Relaxed crystal structures

Fe3NiSi (R3m), relaxed in r2SCAN:
{"group": "R3m", "cell": {"a": 3.974, "c": 24.57}, "sites": [["Fe", "3a", 0, 0, 0.1], ["Fe", "3a", 0, 0, 0.2013], ["Fe", "3a", 0, 0, 0.3028], ["Fe", "3a", 0, 0, 0.4013], ["Fe", "3a", 0, 0, 0.6021], ["Fe", "3a", 0, 0, 0.8996], ["Ni", "3a", 0, 0, 0.4998], ["Ni", "3a", 0, 0, 0.7016], ["Si", "3a", 0, 0, 0.0001], ["Si", "3a", 0, 0, 0.7996]]}

Fe3NiP2 (P-62m), relaxed in r2SCAN:
{"group": "P-62m", "cell": {"a": 5.781, "c": 6.856}, "sites": [["Fe", "3f", 0.2617, 0, 0], ["Fe", "6i", 0.5914, 0, 0.2543], ["Ni", "3g", 0.2519, 0, 0.5], ["P", "2c", "1/3", "2/3", 0], ["P", "2d", "1/3", "2/3", 0.5], ["P", "2e", 0, 0, 0.2419]]}
